Relaxed structures from a DFT study of S at the coincidence interface of Cu(111) with N-terminated TiN(111)

They can include metastable forms and reference structures, such as a clean host or a free molecule. Learned potentials proposed many of the starting structures, and made any amorphous part.

A periodic cell (Cu83N36STi27), relaxed in r2SCAN with the first 30 atoms held:
147
Lattice="7.5849 4.3791 0 -7.5849 4.3791 0 0 0 22.9093" pbc="T T T"
Ti -0.851 1.461 18.439
Ti -3.37 2.925 18.439
Ti 1.687 2.925 18.439
Ti -5.907 4.39 18.439
Ti -0.851 4.391 18.439
Ti 4.206 4.391 18.439
Ti -3.379 5.839 18.439
Ti 1.677 5.84 18.439
Ti -0.841 7.304 18.439
N -5.062 2.926 19.383
N -0.005 2.925 19.383
N 5.052 2.926 19.383
N -0.005 0.006 19.515
N -2.533 1.466 19.525
N 2.523 1.466 19.525
N -2.533 4.385 19.515
N 2.523 4.385 19.515
N -0.005 5.845 19.525
Cu -1.255 0.756 21.129
Cu -2.557 2.927 21.129
Cu 2.499 2.927 21.129
Cu -6.315 5.093 21.129
Cu -3.784 5.135 21.129
Cu -1.259 5.093 21.129
Cu 1.273 5.135 21.129
Cu 3.798 5.093 21.129
Cu -0.029 7.306 21.129
Cu -5.062 2.926 21.278
Cu -0.005 2.925 21.278
Cu 5.052 2.926 21.278
Cu -0.003 0.003 0.268
Cu -1.282 2.193 0.314
Cu 1.266 2.183 0.314
Cu 3.775 2.192 0.314
Cu -5.056 4.394 0.314
Cu -2.532 4.384 0.268
Cu 0.002 4.393 0.314
Cu 2.523 4.382 0.269
Cu 5.057 4.395 0.313
Cu -1.263 6.559 0.314
Cu 1.246 6.573 0.315
Cu 3.794 6.56 0.313
Cu -2.531 1.463 2.376
Cu -0.003 1.46 2.363
Cu 2.525 1.464 2.378
Cu -6.326 3.656 2.366
Cu -3.791 3.653 2.356
Cu -1.268 3.655 2.364
Cu 1.266 3.654 2.364
Cu 3.787 3.654 2.364
Cu 6.323 3.653 2.355
Cu -2.531 5.837 2.365
Cu -0.002 5.84 2.378
Cu 2.523 5.837 2.365
Cu -1.262 0.732 4.422
Cu 1.267 0.733 4.428
Cu -5.052 2.927 4.423
Cu -2.529 2.923 4.423
Cu 0.003 2.923 4.43
Cu 2.533 2.922 4.431
Cu -3.789 5.111 4.422
Cu -1.263 5.111 4.426
Cu 1.266 5.114 4.433
Cu 3.802 5.116 4.423
Cu -2.518 7.302 4.423
Cu 0.002 7.302 4.421
Cu -3.792 2.191 6.494
Cu -1.284 2.182 6.481
Cu 1.267 2.174 6.481
Cu -5.051 4.391 6.491
Cu -2.529 4.378 6.475
Cu -0.009 4.39 6.485
Cu 2.556 4.397 6.453
Cu 5.062 4.38 6.492
Cu -3.775 6.563 6.481
Cu -1.25 6.561 6.494
Cu 1.264 6.584 6.485
Cu -0.002 8.756 6.472
Cu -0.036 1.399 8.546
Cu -1.322 3.661 8.545
Cu -1.257 8.023 8.548
S 1.28 3.563 8.577
Cu -6.324 3.656 8.552
Cu -3.787 3.652 8.55
Cu 3.806 3.664 8.553
Cu -5.039 5.815 8.608
Cu -2.53 5.83 8.554
Cu 2.532 5.842 8.553
Cu 5.049 5.838 8.604
Cu -0.007 5.857 8.605
Cu -5.043 2.922 10.501
Cu 0.043 2.947 10.482
Cu 5.068 2.932 10.504
Cu 0.024 7.303 10.646
Cu -1.255 0.727 10.652
Cu -2.477 2.926 10.653
Cu 2.603 2.911 10.711
Cu -6.316 5.108 10.679
Cu -3.797 5.087 10.654
Cu -1.279 5.145 10.667
Cu 3.806 5.145 10.673
Cu 1.272 5.152 10.71
N 2.529 4.385 12.248
N -0.005 0.005 12.253
N -2.531 1.471 12.26
N 2.525 1.467 12.268
N -2.532 4.386 12.252
N -0.007 5.845 12.268
N -5.06 2.927 12.396
N -0.003 2.925 12.377
N 5.054 2.924 12.399
Ti 0.843 1.463 13.344
Ti -1.694 2.93 13.342
Ti -4.213 4.391 13.343
Ti 0.842 4.391 13.343
Ti 5.899 4.393 13.334
Ti -1.686 5.842 13.348
Ti 3.372 5.845 13.346
Ti 0.834 7.307 13.342
Ti 3.366 2.928 13.357
N -0.847 1.465 14.659
N -3.373 2.926 14.66
N 1.682 2.926 14.662
N -5.904 4.388 14.661
N -0.847 4.385 14.66
N 4.209 4.387 14.661
N -3.377 5.844 14.663
N 1.68 5.844 14.66
N -0.845 7.307 14.663
Ti -0.006 0.006 15.888
Ti -2.532 1.465 15.888
Ti 2.523 1.467 15.891
Ti -5.062 2.926 15.887
Ti -0.004 2.927 15.887
Ti 5.054 2.927 15.891
Ti -2.533 4.385 15.889
Ti 2.523 4.386 15.889
Ti -0.004 5.843 15.89
N 0.839 1.464 17.117
N -1.692 2.925 17.117
N 3.364 2.925 17.118
N -4.218 4.387 17.118
N 0.839 4.387 17.117
N 5.896 4.388 17.119
N -1.689 5.844 17.118
N 3.368 5.844 17.117
N 0.836 7.305 17.117

A periodic cell (Cu83N36STi27), relaxed in r2SCAN with the first 30 atoms held:
147
Lattice="7.5849 4.3791 0 -7.5849 4.3791 0 0 0 22.9093" pbc="T T T"
Ti -0.851 1.461 18.439
Ti -3.37 2.925 18.439
Ti 1.687 2.925 18.439
Ti -5.907 4.39 18.439
Ti -0.851 4.391 18.439
Ti 4.206 4.391 18.439
Ti -3.379 5.839 18.439
Ti 1.677 5.84 18.439
Ti -0.841 7.304 18.439
N -5.062 2.926 19.383
N -0.005 2.925 19.383
N 5.052 2.926 19.383
N -0.005 0.006 19.515
N -2.533 1.466 19.525
N 2.523 1.466 19.525
N -2.533 4.385 19.515
N 2.523 4.385 19.515
N -0.005 5.845 19.525
Cu -1.255 0.756 21.129
Cu -2.557 2.927 21.129
Cu 2.499 2.927 21.129
Cu -6.315 5.093 21.129
Cu -3.784 5.135 21.129
Cu -1.259 5.093 21.129
Cu 1.273 5.135 21.129
Cu 3.798 5.093 21.129
Cu -0.029 7.306 21.129
Cu -5.062 2.926 21.278
Cu -0.005 2.925 21.278
Cu 5.052 2.926 21.278
Cu -0.004 0.006 0.267
Cu -1.28 2.195 0.311
Cu 1.266 2.185 0.312
Cu 3.776 2.195 0.311
Cu -5.054 4.396 0.312
Cu -2.533 4.384 0.267
Cu 0.003 4.394 0.311
Cu 2.524 4.384 0.267
Cu 5.059 4.396 0.311
Cu -1.263 6.563 0.311
Cu 1.249 6.575 0.311
Cu 3.793 6.564 0.312
Cu -2.53 1.467 2.367
Cu -0.002 1.463 2.361
Cu 2.527 1.466 2.372
Cu -6.323 3.659 2.361
Cu -3.79 3.657 2.361
Cu -1.271 3.66 2.356
Cu 1.267 3.656 2.362
Cu 3.789 3.657 2.36
Cu 6.326 3.658 2.357
Cu -2.531 5.842 2.361
Cu -0.001 5.845 2.367
Cu 2.526 5.839 2.357
Cu -1.262 0.74 4.42
Cu 1.268 0.738 4.422
Cu -5.051 2.92 4.413
Cu -2.523 2.927 4.419
Cu -0.002 2.934 4.413
Cu 2.534 2.931 4.422
Cu 5.071 2.933 4.413
Cu -3.785 5.118 4.422
Cu -1.255 5.117 4.419
Cu 1.269 5.12 4.42
Cu 3.799 5.121 4.419
Cu 0.004 7.305 4.42
Cu -0.001 0.006 6.469
Cu -3.785 2.195 6.484
Cu -1.266 2.197 6.485
Cu 1.256 2.204 6.453
Cu 3.81 2.207 6.454
Cu -5.051 4.374 6.453
Cu -2.519 4.385 6.469
Cu 0.009 4.391 6.485
Cu 2.535 4.393 6.469
Cu 5.062 4.393 6.485
Cu -1.257 6.57 6.485
Cu 1.263 6.577 6.485
Cu -0.035 1.458 8.537
Cu -3.766 3.629 8.538
Cu -1.265 3.669 8.545
Cu 1.266 3.675 8.537
Cu 3.807 3.693 8.537
Cu -2.508 5.837 8.537
Cu 2.523 5.836 8.545
Cu -1.25 8.032 8.546
Cu 1.248 8.023 8.537
Cu -2.526 1.468 8.595
Cu 0.003 5.845 8.599
S -5.06 5.835 8.838
Cu -0.029 2.941 10.505
Cu 5.083 2.941 10.506
Cu 2.527 7.271 10.506
Cu -2.515 2.916 10.649
Cu 3.791 5.131 10.649
Cu 6.305 5.105 10.648
Cu 1.215 0.741 10.699
Cu 2.558 2.963 10.693
Cu -3.774 5.07 10.696
Cu -1.274 5.144 10.651
Cu 1.242 5.09 10.651
Cu 0.029 7.295 10.65
N -0.002 0.005 12.252
N -2.531 1.466 12.257
N 2.525 1.465 12.282
N -2.53 4.386 12.252
N 2.524 4.385 12.253
N -0.002 5.844 12.264
N -5.058 2.93 12.396
N 0.002 2.923 12.396
N 5.05 2.923 12.396
Ti -1.693 2.926 13.337
Ti 0.843 4.394 13.348
Ti 5.9 4.391 13.338
Ti -1.683 5.84 13.348
Ti 3.371 5.841 13.337
Ti 0.832 7.304 13.347
Ti 0.843 1.467 13.355
Ti 3.367 2.924 13.354
Ti -4.218 4.389 13.356
N -0.847 1.464 14.661
N -3.372 2.926 14.661
N 1.683 2.927 14.666
N -5.904 4.385 14.665
N -0.848 4.386 14.661
N 4.209 4.387 14.661
N -3.373 5.844 14.665
N 1.683 5.843 14.661
N -0.845 7.306 14.66
Ti -0.003 0.004 15.889
Ti -2.532 1.466 15.889
Ti 2.525 1.466 15.894
Ti -5.061 2.922 15.89
Ti -0.006 2.926 15.89
Ti 5.057 2.927 15.889
Ti -2.53 4.386 15.89
Ti 2.522 4.386 15.889
Ti -0.004 5.845 15.888
N 0.839 1.464 17.118
N -1.692 2.925 17.118
N 3.365 2.926 17.117
N -4.217 4.386 17.117
N 0.84 4.387 17.118
N 5.897 4.387 17.118
N -1.689 5.844 17.118
N 3.368 5.843 17.119
N 0.837 7.305 17.119

A periodic cell (Cu83N36STi27), relaxed in r2SCAN with the first 30 atoms held:
147
Lattice="7.5849 4.3791 0 -7.5849 4.3791 0 0 0 22.9093" pbc="T T T"
Ti -0.851 1.461 18.439
Ti -3.37 2.925 18.439
Ti 1.687 2.925 18.439
Ti -5.907 4.39 18.439
Ti -0.851 4.391 18.439
Ti 4.206 4.391 18.439
Ti -3.379 5.839 18.439
Ti 1.677 5.84 18.439
Ti -0.841 7.304 18.439
N -5.062 2.926 19.383
N -0.005 2.925 19.383
N 5.052 2.926 19.383
N -0.005 0.006 19.515
N -2.533 1.466 19.525
N 2.523 1.466 19.525
N -2.533 4.385 19.515
N 2.523 4.385 19.515
N -0.005 5.845 19.525
Cu -1.255 0.756 21.129
Cu -2.557 2.927 21.129
Cu 2.499 2.927 21.129
Cu -6.315 5.093 21.129
Cu -3.784 5.135 21.129
Cu -1.259 5.093 21.129
Cu 1.273 5.135 21.129
Cu 3.798 5.093 21.129
Cu -0.029 7.306 21.129
Cu -5.062 2.926 21.278
Cu -0.005 2.925 21.278
Cu 5.052 2.926 21.278
Cu -1.273 2.194 0.307
Cu 1.274 2.18 0.303
Cu 3.783 2.191 0.304
Cu -7.579 4.381 0.262
Cu -5.046 4.39 0.308
Cu -2.528 4.381 0.262
Cu 0.009 4.394 0.307
Cu 2.532 4.382 0.259
Cu 5.069 4.395 0.306
Cu -1.256 6.561 0.305
Cu 1.252 6.569 0.308
Cu 3.803 6.558 0.305
Cu 0.014 1.456 2.346
Cu 1.28 3.653 2.338
Cu 3.805 3.654 2.338
Cu -2.519 5.835 2.345
Cu 2.539 5.834 2.345
Cu -1.241 8.031 2.349
Cu -2.511 1.463 2.363
Cu -6.31 3.646 2.353
Cu -3.777 3.643 2.353
Cu -1.26 3.655 2.351
Cu -5.044 5.837 2.353
Cu 0.007 5.841 2.364
Cu -1.227 0.736 4.411
Cu -2.505 2.918 4.421
Cu 0.021 2.925 4.391
Cu 2.554 2.919 4.381
Cu -6.293 5.101 4.394
Cu -3.772 5.101 4.394
Cu -1.253 5.114 4.411
Cu 1.28 5.109 4.393
Cu 3.825 5.11 4.391
Cu -2.499 7.303 4.391
Cu 0.025 7.297 4.42
Cu 2.552 7.283 4.416
Cu 1.292 2.179 6.422
Cu -5.023 4.351 6.45
Cu 0.005 4.395 6.446
Cu 2.56 4.389 6.408
Cu 5.117 4.395 6.446
Cu -3.756 6.561 6.423
Cu -3.749 2.17 6.481
Cu -1.227 2.199 6.477
Cu -7.537 4.375 6.465
Cu -2.513 4.375 6.465
Cu -1.236 6.574 6.473
Cu 1.284 6.552 6.482
Cu 1.244 3.693 8.402
Cu 3.894 3.706 8.409
Cu 0.018 1.433 8.518
Cu -6.294 3.643 8.544
Cu -3.733 3.625 8.543
Cu -1.241 3.657 8.542
Cu -5.01 5.739 8.455
Cu -2.47 5.812 8.514
Cu 2.565 5.848 8.528
Cu -1.202 8.02 8.535
Cu -2.474 1.465 8.591
Cu 0.036 5.846 8.593
S 2.568 2.924 10.037
Cu -5.021 2.914 10.505
Cu 0.072 2.937 10.488
Cu 5.064 2.936 10.478
Cu -1.203 0.719 10.641
Cu -3.755 5.063 10.643
Cu -1.23 5.146 10.648
Cu 0.052 7.301 10.644
Cu -2.438 2.919 10.65
Cu -6.247 5.134 10.659
Cu 1.319 5.095 10.66
Cu 3.835 5.158 10.666
N -2.53 1.471 12.273
N -2.529 4.381 12.262
N 2.518 4.436 12.349
N 7.578 4.379 12.255
N -0.008 5.848 12.265
N -5.064 2.927 12.408
N 0.004 2.925 12.391
N 5.036 2.925 12.384
N -5.067 5.799 12.36
Ti 0.851 1.459 13.337
Ti -1.68 2.927 13.342
Ti 3.349 2.927 13.313
Ti 0.851 4.394 13.336
Ti 5.895 4.393 13.331
Ti -1.69 5.838 13.338
Ti 0.83 7.304 13.341
Ti -4.213 4.383 13.359
Ti 3.371 5.851 13.363
N -0.85 1.461 14.664
N -3.37 2.926 14.679
N 1.681 2.926 14.671
N -5.911 4.38 14.681
N -0.851 4.39 14.663
N 4.207 4.384 14.669
N -3.378 5.846 14.67
N 1.674 5.85 14.68
N -0.851 7.306 14.662
Ti -2.533 1.468 15.9
Ti 2.522 1.466 15.898
Ti -5.061 2.926 15.907
Ti -0.014 2.927 15.893
Ti 5.048 2.926 15.89
Ti -2.533 4.384 15.901
Ti 2.52 4.387 15.897
Ti 7.571 4.385 15.893
Ti -0.014 5.843 15.895
N 0.837 1.465 17.118
N -1.693 2.925 17.123
N 3.363 2.925 17.12
N -4.22 4.388 17.124
N 0.837 4.386 17.12
N 5.894 4.386 17.12
N -1.691 5.846 17.12
N 3.365 5.843 17.124
N 0.834 7.305 17.119

A periodic cell (Cu83N36STi27), relaxed in r2SCAN with the first 30 atoms held:
147
Lattice="7.5849 4.3791 0 -7.5849 4.3791 0 0 0 22.9093" pbc="T T T"
Ti -0.851 1.461 18.439
Ti -3.37 2.925 18.439
Ti 1.687 2.925 18.439
Ti -5.907 4.39 18.439
Ti -0.851 4.391 18.439
Ti 4.206 4.391 18.439
Ti -3.379 5.839 18.439
Ti 1.677 5.84 18.439
Ti -0.841 7.304 18.439
N -5.062 2.926 19.383
N -0.005 2.925 19.383
N 5.052 2.926 19.383
N -0.005 0.006 19.515
N -2.533 1.466 19.525
N 2.523 1.466 19.525
N -2.533 4.385 19.515
N 2.523 4.385 19.515
N -0.005 5.845 19.525
Cu -1.255 0.756 21.129
Cu -2.557 2.927 21.129
Cu 2.499 2.927 21.129
Cu -6.315 5.093 21.129
Cu -3.784 5.135 21.129
Cu -1.259 5.093 21.129
Cu 1.273 5.135 21.129
Cu 3.798 5.093 21.129
Cu -0.029 7.306 21.129
Cu -5.062 2.926 21.278
Cu -0.005 2.925 21.278
Cu 5.052 2.926 21.278
Cu -0.005 0.003 0.264
Cu -1.284 2.194 0.307
Cu 1.266 2.182 0.307
Cu 3.773 2.196 0.308
Cu -5.057 4.395 0.309
Cu -2.535 4.385 0.264
Cu 0.001 4.397 0.307
Cu 2.525 4.384 0.264
Cu 5.059 4.397 0.308
Cu -1.265 6.561 0.308
Cu 1.247 6.572 0.309
Cu 3.793 6.565 0.309
Cu -0.006 1.459 2.345
Cu -1.274 3.658 2.345
Cu 1.266 3.657 2.344
Cu -2.533 1.466 2.366
Cu 2.522 1.465 2.365
Cu -6.329 3.654 2.355
Cu -3.796 3.658 2.355
Cu 3.788 3.658 2.353
Cu 6.32 3.651 2.354
Cu -2.538 5.842 2.354
Cu -0.006 5.843 2.365
Cu 2.525 5.841 2.354
Cu -1.262 0.733 4.402
Cu 1.26 0.733 4.405
Cu -5.058 2.926 4.418
Cu -2.532 2.93 4.404
Cu -0.001 2.927 4.393
Cu 2.529 2.93 4.401
Cu 5.055 2.926 4.418
Cu -3.8 5.12 4.417
Cu -1.271 5.115 4.402
Cu 1.266 5.116 4.404
Cu 3.797 5.119 4.417
Cu -0.002 7.298 4.417
Cu -1.275 2.191 6.446
Cu 1.271 2.191 6.445
Cu -0.002 4.396 6.445
Cu -3.789 2.201 6.477
Cu 3.783 2.204 6.475
Cu -5.065 4.388 6.476
Cu -2.545 4.394 6.453
Cu 2.54 4.394 6.453
Cu 5.066 4.388 6.477
Cu -1.27 6.564 6.476
Cu 1.263 6.569 6.477
Cu -0.001 8.748 6.453
Cu -0.005 1.4 8.458
Cu -3.787 3.648 8.54
Cu -6.319 3.664 8.54
Cu -1.32 3.694 8.458
Cu 1.321 3.684 8.456
Cu 3.791 3.663 8.536
Cu -2.538 5.844 8.536
Cu 2.516 5.842 8.54
Cu -1.259 8.029 8.536
Cu -5.031 5.828 8.557
Cu 5.026 5.83 8.558
Cu -0.001 5.877 8.558
S -0.002 2.926 10.127
Cu -5.058 2.924 10.495
Cu 5.054 2.924 10.493
Cu 2.566 2.926 10.639
Cu -3.816 5.096 10.636
Cu -1.29 5.15 10.639
Cu 3.786 5.141 10.637
Cu 6.301 5.077 10.64
Cu 0.023 7.295 10.637
Cu 1.251 0.756 10.653
Cu -2.504 2.924 10.655
Cu 1.247 5.092 10.654
N -0.002 0.012 12.251
N -2.521 1.474 12.254
N 2.512 1.469 12.255
N -2.525 4.38 12.251
N 2.519 4.381 12.251
N 0 5.83 12.254
N -5.06 2.925 12.393
N 5.054 2.924 12.395
N -0.003 2.924 12.526
Ti 3.361 2.925 13.332
Ti -4.213 4.392 13.33
Ti 5.9 4.391 13.333
Ti -1.686 5.837 13.333
Ti 3.373 5.838 13.329
Ti 0.832 7.303 13.33
Ti 0.838 1.465 13.365
Ti -1.687 2.926 13.365
Ti 0.84 4.384 13.365
N -0.852 1.455 14.681
N -3.38 2.925 14.667
N 1.693 2.925 14.682
N -5.901 4.38 14.667
N -0.852 4.394 14.681
N 4.209 4.386 14.655
N -3.376 5.843 14.655
N 1.684 5.848 14.667
N -0.844 7.304 14.655
Ti 2.53 1.462 15.893
Ti -5.061 2.925 15.895
Ti -0.004 2.925 15.913
Ti 5.053 2.925 15.888
Ti -2.538 4.388 15.893
Ti 2.531 4.389 15.892
Ti 7.58 4.378 15.893
Ti 5.048 5.841 15.893
Ti -0.005 5.85 15.893
N 0.84 1.463 17.12
N -1.693 2.925 17.121
N 3.365 2.925 17.117
N -4.217 4.386 17.121
N 0.84 4.387 17.12
N 5.895 4.387 17.118
N -1.688 5.844 17.118
N 3.368 5.844 17.121
N 0.837 7.304 17.12

A periodic cell (Cu84N36STi27), relaxed in r2SCAN with the first 30 atoms held:
148
Lattice="7.5849 4.3791 0 -7.5849 4.3791 0 0 0 22.9093" pbc="T T T"
Ti -0.851 1.461 18.439
Ti -3.37 2.925 18.439
Ti 1.687 2.925 18.439
Ti -5.907 4.39 18.439
Ti -0.851 4.391 18.439
Ti 4.206 4.391 18.439
Ti -3.379 5.839 18.439
Ti 1.677 5.84 18.439
Ti -0.841 7.304 18.439
N -5.062 2.926 19.383
N -0.005 2.925 19.383
N 5.052 2.926 19.383
N -0.005 0.006 19.515
N -2.533 1.466 19.525
N 2.523 1.466 19.525
N -2.533 4.385 19.515
N 2.523 4.385 19.515
N -0.005 5.845 19.525
Cu -1.255 0.756 21.129
Cu -2.557 2.927 21.129
Cu 2.499 2.927 21.129
Cu -6.315 5.093 21.129
Cu -3.784 5.135 21.129
Cu -1.259 5.093 21.129
Cu 1.273 5.135 21.129
Cu 3.798 5.093 21.129
Cu -0.029 7.306 21.129
Cu -5.062 2.926 21.278
Cu -0.005 2.925 21.278
Cu 5.052 2.926 21.278
Cu -2.512 4.359 0.247
Cu 2.547 4.354 0.248
Cu 0.019 8.737 0.242
Cu -1.263 2.167 0.292
Cu 1.289 2.158 0.285
Cu -5.032 4.371 0.29
Cu 0.025 4.367 0.295
Cu 5.084 4.371 0.295
Cu -3.785 6.547 0.292
Cu -1.238 6.532 0.288
Cu 1.269 6.544 0.295
Cu 3.815 6.533 0.289
Cu 0.039 1.409 2.307
Cu -3.755 3.603 2.309
Cu -1.231 3.605 2.317
Cu 1.312 3.601 2.318
Cu 3.84 3.604 2.322
Cu -5.014 5.793 2.321
Cu -2.483 5.787 2.321
Cu 0.043 5.779 2.337
Cu 2.569 5.775 2.324
Cu 5.093 5.791 2.337
Cu -1.208 7.98 2.311
Cu 1.303 7.979 2.311
Cu -2.493 2.864 4.348
Cu 0.061 2.851 4.344
Cu 2.605 2.851 4.348
Cu -6.253 5.032 4.334
Cu -3.728 5.045 4.347
Cu 6.389 5.04 4.348
Cu 0.078 7.207 4.349
Cu 2.585 7.21 4.348
Cu -1.199 5.027 4.377
Cu 1.333 5.02 4.387
Cu 3.867 5.027 4.383
Cu -2.429 7.24 4.356
Cu -1.264 2.144 6.332
Cu 0.094 8.621 6.345
Cu 1.359 2.079 6.354
Cu -4.969 4.252 6.36
Cu -2.467 4.309 6.413
Cu 0.081 4.257 6.438
Cu 2.631 4.251 6.423
Cu 5.179 4.302 6.45
Cu -3.64 6.516 6.351
Cu -1.14 6.451 6.415
Cu 1.351 6.452 6.43
Cu 3.856 6.452 6.407
Cu -0.158 1.35 8.203
Cu -4.7 5.707 8.284
Cu -3.656 3.469 8.44
Cu 1.391 3.489 8.441
Cu 3.936 3.535 8.519
Cu -1.202 3.558 8.499
Cu -2.333 5.716 8.484
Cu 0.155 5.654 8.529
Cu 2.626 5.654 8.455
Cu -1.121 7.846 8.469
Cu 1.389 7.89 8.486
Cu 5.089 5.69 8.562
S 1.309 1.269 9.736
Cu 2.776 6.971 10.411
Cu 0.048 2.9 10.495
Cu -3.52 4.853 10.503
Cu 6.573 4.856 10.54
Cu 0.191 6.993 10.541
Cu -2.335 7.137 10.492
Cu -2.351 2.689 10.612
Cu 2.812 2.729 10.633
Cu 1.507 4.858 10.565
Cu 4.031 4.905 10.699
Cu -1.106 4.98 10.655
Cu -5.901 4.384 11.394
N -2.548 1.493 12.298
N -2.556 4.393 12.287
N 2.513 4.389 12.286
N -0.007 5.874 12.289
N 2.534 1.518 12.402
N -5.062 2.924 12.366
N -0.008 2.917 12.404
N 5.034 2.938 12.397
N 7.523 4.408 12.352
Ti -1.705 2.94 13.35
Ti 0.831 4.404 13.329
Ti 5.882 4.405 13.343
Ti -1.699 5.854 13.32
Ti 3.347 5.867 13.329
Ti 0.821 1.499 13.436
Ti 3.355 2.942 13.381
Ti -4.197 4.417 13.405
Ti 0.798 7.303 13.407
N -0.866 1.478 14.69
N -3.382 2.936 14.677
N 1.671 2.948 14.694
N -5.912 4.393 14.686
N -0.857 4.4 14.668
N 4.197 4.405 14.679
N -3.373 5.854 14.691
N 1.667 5.852 14.67
N -0.861 7.311 14.682
Ti -0.009 0.015 15.915
Ti -2.542 1.478 15.905
Ti 2.513 1.47 15.92
Ti -5.07 2.936 15.904
Ti -0.015 2.942 15.911
Ti 5.05 2.932 15.905
Ti -2.533 4.391 15.908
Ti 2.51 4.401 15.902
Ti -0.014 5.845 15.904
N 0.833 1.471 17.131
N -1.697 2.931 17.129
N 3.363 2.934 17.126
N -4.22 4.391 17.128
N 0.833 4.394 17.129
N 5.887 4.392 17.127
N 3.363 5.848 17.126
N -1.694 5.85 17.126
N 0.831 7.308 17.126

A slab (Cu84N36STi27), relaxed in r2SCAN with the first 30 atoms held:
148
Lattice="7.5849 4.3791 0 -7.5849 4.3791 0 0 0 34.14" pbc="T T F"
Ti -0.851 1.46 12.562
Ti -3.37 2.925 12.562
Ti 1.687 2.925 12.562
Ti -5.908 4.39 12.562
Ti -0.851 4.39 12.562
Ti 4.206 4.39 12.562
Ti -3.38 5.839 12.562
Ti 1.677 5.839 12.562
Ti -0.842 7.304 12.562
N -5.062 2.925 13.506
N -0.005 2.925 13.506
N 5.052 2.925 13.506
N -0.005 0.006 13.638
N -2.534 1.465 13.649
N 2.523 1.465 13.649
N -2.534 4.385 13.638
N 2.523 4.385 13.638
N -0.005 5.844 13.649
Cu -1.256 0.756 15.253
Cu -2.558 2.927 15.253
Cu 2.499 2.927 15.253
Cu -6.316 5.093 15.253
Cu -3.784 5.134 15.253
Cu -1.259 5.093 15.253
Cu 1.273 5.135 15.253
Cu 3.798 5.093 15.253
Cu -0.029 7.306 15.253
Cu -5.062 2.925 15.401
Cu -0.005 2.925 15.401
Cu 5.052 2.925 15.401
N -0.005 0.006 6.501
N -2.534 1.466 6.501
N 2.523 1.466 6.501
N -5.062 2.925 6.501
N -0.005 2.925 6.501
N 5.051 2.925 6.501
N -2.534 4.385 6.501
N 2.523 4.385 6.501
N -0.005 5.845 6.501
Ti 0.837 1.466 7.309
Ti -1.691 2.925 7.309
Ti 3.366 2.925 7.309
Ti -4.219 4.385 7.309
Ti 0.837 4.385 7.309
Ti 5.894 4.385 7.309
Ti -1.691 5.845 7.309
Ti 3.366 5.845 7.309
Ti 0.838 7.305 7.309
N -0.848 1.465 8.846
N -3.375 2.925 8.846
N 1.681 2.925 8.846
N -5.905 4.385 8.846
N -0.848 4.385 8.846
N 4.209 4.385 8.845
N -3.377 5.844 8.846
N 1.68 5.844 8.846
N -0.847 7.304 8.846
Ti -0.005 0.005 9.991
Ti -2.533 1.465 9.992
Ti 2.523 1.465 9.992
Ti -5.061 2.924 9.993
Ti -0.005 2.925 9.993
Ti 5.051 2.925 9.993
Ti -2.533 4.384 9.991
Ti 2.524 4.384 9.992
Ti -0.005 5.844 9.992
N 0.838 1.465 11.236
N -1.69 2.924 11.236
N 3.366 2.924 11.236
N -4.219 4.385 11.236
N 0.837 4.384 11.236
N 5.894 4.385 11.236
N -1.69 5.844 11.236
N 3.366 5.845 11.236
N 0.838 7.304 11.236
Cu -0.004 0.007 17.31
Cu -2.533 4.386 17.307
Cu 2.524 4.386 17.307
Cu -1.282 2.198 17.354
Cu 1.266 2.185 17.354
Cu 3.776 2.197 17.353
Cu -5.054 4.398 17.354
Cu 0.003 4.397 17.351
Cu 5.059 4.398 17.353
Cu -1.262 6.564 17.354
Cu 1.247 6.576 17.354
Cu 3.794 6.565 17.351
Cu -2.533 1.47 19.424
Cu -0.005 1.465 19.408
Cu 2.525 1.47 19.424
Cu -6.327 3.661 19.408
Cu -3.791 3.659 19.406
Cu -1.27 3.661 19.407
Cu 1.265 3.66 19.406
Cu 3.786 3.661 19.406
Cu 6.321 3.659 19.407
Cu -2.534 5.843 19.406
Cu -0.004 5.846 19.425
Cu 2.524 5.844 19.407
Cu -1.264 0.741 21.476
Cu 1.263 0.741 21.477
Cu -5.054 2.93 21.471
Cu -2.528 2.934 21.48
Cu 0 2.934 21.471
Cu 2.527 2.934 21.479
Cu 5.054 2.93 21.471
Cu -3.791 5.119 21.479
Cu -1.268 5.12 21.481
Cu 1.267 5.119 21.48
Cu 3.79 5.118 21.48
Cu 0 7.311 21.476
Cu 0 0.013 23.539
Cu -3.788 2.199 23.546
Cu -1.262 2.201 23.537
Cu 1.262 2.201 23.538
Cu 3.788 2.2 23.546
Cu -5.059 4.391 23.538
Cu -0.001 4.397 23.546
Cu 5.059 4.391 23.537
Cu -1.264 6.584 23.537
Cu 1.264 6.584 23.537
Cu -2.529 4.392 23.553
Cu 2.528 4.391 23.553
Cu -2.511 1.467 25.617
Cu 0.003 1.463 25.613
Cu 2.517 1.467 25.614
Cu -6.327 3.67 25.613
Cu -3.803 3.668 25.595
Cu -1.26 3.652 25.595
Cu 1.264 3.651 25.595
Cu 3.807 3.669 25.593
Cu 6.334 3.67 25.612
Cu -2.516 5.862 25.593
Cu 0.003 5.87 25.616
Cu 2.521 5.861 25.595
Cu -5.042 2.926 27.638
Cu 0.002 2.949 27.638
Cu 5.047 2.927 27.633
Cu -2.546 2.953 27.63
Cu 2.55 2.954 27.626
Cu -3.763 5.131 27.626
Cu -1.268 5.097 27.628
Cu 1.273 5.098 27.63
Cu 3.768 5.132 27.628
Cu -1.333 0.786 27.71
Cu 1.338 0.787 27.708
Cu 0.002 7.231 27.71
S 0.004 0.016 29.29
